Relaxed crystal structures

LiCr5Se8 (R3m), relaxed in r2SCAN:
{"group": "R3m", "cell": {"a": 7.46, "c": 36.823}, "sites": [["Li", "3a", 0, 0, 0], ["Li", "3a", 0, 0, 0.1873], ["Cr", "3a", 0, 0, 0.3112], ["Cr", "3a", 0, 0, 0.5027], ["Cr", "3a", 0, 0, 0.6895], ["Cr", "3a", 0, 0, 0.813], ["Cr", "9b", 0.1654, 0.8346, 0.0836], ["Cr", "9b", 0.8306, 0.1694, 0.9166], ["Se", "3a", 0, 0, 0.1193], ["Se", "3a", 0, 0, 0.3793], ["Se", "3a", 0, 0, 0.622], ["Se", "3a", 0, 0, 0.88], ["Se", "9b", 0.8407, 0.1593, 0.0451], ["Se", "9b", 0.1604, 0.8396, 0.9548], ["Se", "9b", 0.8476, 0.1524, 0.544], ["Se", "9b", 0.1532, 0.8468, 0.4577]]}
